Relaxed surfaces of TbMn4Si2 (P42/mnm)

Miller indices refer to the conventional cell with roughly a = 7.5 Å, c = 4.0 Å. A slab's termination, or an adsorbate's site, needn't be the most stable one. Unless it was free, the lattice is the bulk crystal's, which may come from another functional.

A (211) slab (40 Mn, 20 Si and 10 Tb atoms, net moment 0.3 μB), relaxed in r2SCAN with the first 22 atoms held:
70
Lattice="8.5448 0 0 -3.5156 10.2818 0 0 0 27.3045" pbc="T T F"
Si 2.2 1.115 11.447
Si 6.473 0.694 11.829
Mn 3.868 5.219 11.806
Mn 5.201 2.845 11.94
Mn 1.342 5.438 12.807
Mn 2.675 3.065 12.94
Si 0.07 7.59 12.917
Si 4.343 7.168 13.299
Mn -2.162 8.613 13.39
Mn 0.929 1.016 13.599
Tb 4.15 0.161 13.652
Tb 6.665 5.302 13.652
Mn 3.856 9.588 13.706
Mn 6.947 1.991 13.914
Si 0.442 3.436 14.005
Si 4.715 3.015 14.387
Mn 2.11 7.54 14.364
Mn 3.443 5.166 14.498
Mn -0.416 7.759 15.365
Mn 0.917 5.385 15.499
Si -1.688 9.91 15.475
Si 2.585 9.489 15.857
Mn 4.859 0.971 7.724
Si 3.54 3.049 7.791
Mn 2.674 8.854 7.96
Si -0.726 2.534 8.165
Mn 1.326 3.992 8.227
Mn 0.957 6.697 8.435
Tb 1.609 0.782 8.612
Mn -1.123 4.942 8.622
Tb 4.114 5.799 8.65
Mn -1.595 7.579 8.694
Si 0.366 9.131 8.728
Mn 5.62 2.952 9.199
Si 4.799 8.68 9.211
Mn 7.011 0.577 9.384
Mn 3.097 3.125 10.262
Mn 4.445 0.738 10.371
Si 1.79 5.25 10.358
Si 6.086 4.86 10.752
Mn -0.421 6.303 10.854
Mn -0.816 8.972 10.987
Tb -0.129 2.975 11.126
Mn 5.595 7.279 11.147
Tb 2.393 8.139 11.075
Mn -3.354 9.954 11.343
Mn 8.139 0.65 15.962
Tb 2.392 2.465 16.229
Mn -0.81 3.325 16.158
Tb 4.914 7.629 16.179
Mn 5.601 1.632 16.318
Mn 5.206 4.301 16.45
Si -1.301 5.744 16.552
Si 2.995 5.354 16.946
Mn 0.34 9.866 16.933
Mn 1.688 7.48 17.043
Mn -2.225 10.027 17.921
Si -0.014 1.924 18.094
Mn -0.835 7.653 18.105
Si 4.419 1.473 18.576
Mn 6.38 3.025 18.611
Tb 0.672 4.805 18.655
Mn 5.908 5.662 18.683
Tb 3.176 9.822 18.693
Mn 3.828 3.907 18.869
Mn 3.459 6.612 19.077
Si 5.511 8.07 19.139
Mn 2.111 1.75 19.345
Si 1.245 7.556 19.514
Mn -0.074 9.633 19.581

A (221) slab (40 Mn, 20 Si and 10 Tb atoms, net moment 0.1 μB), relaxed in r2SCAN with the first 24 atoms held:
70
Lattice="10.7698 0 0 5.3849 9.4381 0 0 0 26.1058" pbc="T T F"
Mn 3.053 3.984 11.039
Mn 7.717 3.984 11.039
Tb 5.385 6.366 11.007
Si 8.479 6.366 11.007
Si 13.06 6.366 11.007
Mn 3.999 1.441 11.303
Mn 6.77 1.441 11.303
Si 5.385 3.468 11.782
Tb 10.77 7.957 12.112
Si 10.77 3.009 12.443
Mn 9.384 5.035 12.922
Mn 12.155 5.035 12.922
Si 3.095 0.111 13.218
Si 7.675 0.111 13.218
Tb 10.77 0.111 13.218
Mn 2.332 2.492 13.186
Mn 8.438 2.492 13.186
Mn 7.717 7.167 13.25
Mn 13.823 7.167 13.25
Mn 3.999 4.624 13.514
Mn 6.77 4.624 13.514
Si 5.385 6.65 13.993
Tb 5.385 1.702 14.324
Si 10.77 6.192 14.654
Tb 10.77 1.615 7.935
Si 5.385 6.096 7.993
Mn 6.739 8.103 8.51
Mn 14.8 8.103 8.51
Mn 7.717 5.587 8.723
Mn 13.823 5.587 8.723
Mn 3.008 0.795 8.758
Mn 7.761 0.795 8.758
Si 2.299 3.197 8.756
Si 8.471 3.197 8.756
Tb 5.385 3.265 8.88
Mn 9.387 7.708 9.044
Mn 12.153 7.708 9.044
Si 5.385 0.331 9.486
Tb 10.77 4.748 9.948
Si 5.385 9.285 10.279
Mn 1.379 1.885 10.701
Mn 9.391 1.885 10.701
Mn 7.727 8.765 10.986
Mn 13.812 8.765 10.986
Mn 9.393 8.231 15.145
Mn 12.147 8.231 15.145
Mn 2.323 0.884 15.449
Mn 8.446 0.884 15.449
Tb 10.77 3.303 15.371
Mn 8.442 5.663 15.382
Mn 13.098 5.663 15.382
Si 3.075 3.288 15.45
Si 7.695 3.288 15.45
Mn 6.782 7.76 15.761
Mn 14.757 7.76 15.761
Si 10.77 0.346 16.208
Tb 5.385 4.912 16.543
Si 10.77 9.348 16.986
Mn 4.022 1.977 17.378
Mn 6.748 1.977 17.378
Tb 10.77 6.399 17.581
Mn 8.388 8.823 17.633
Mn 13.151 8.823 17.633
Mn 2.346 4.098 17.746
Mn 8.424 4.098 17.746
Si 7.722 6.449 17.652
Si 13.818 6.449 17.652
Mn 1.378 1.627 17.845
Mn 9.392 1.627 17.845
Si 10.77 3.589 18.419
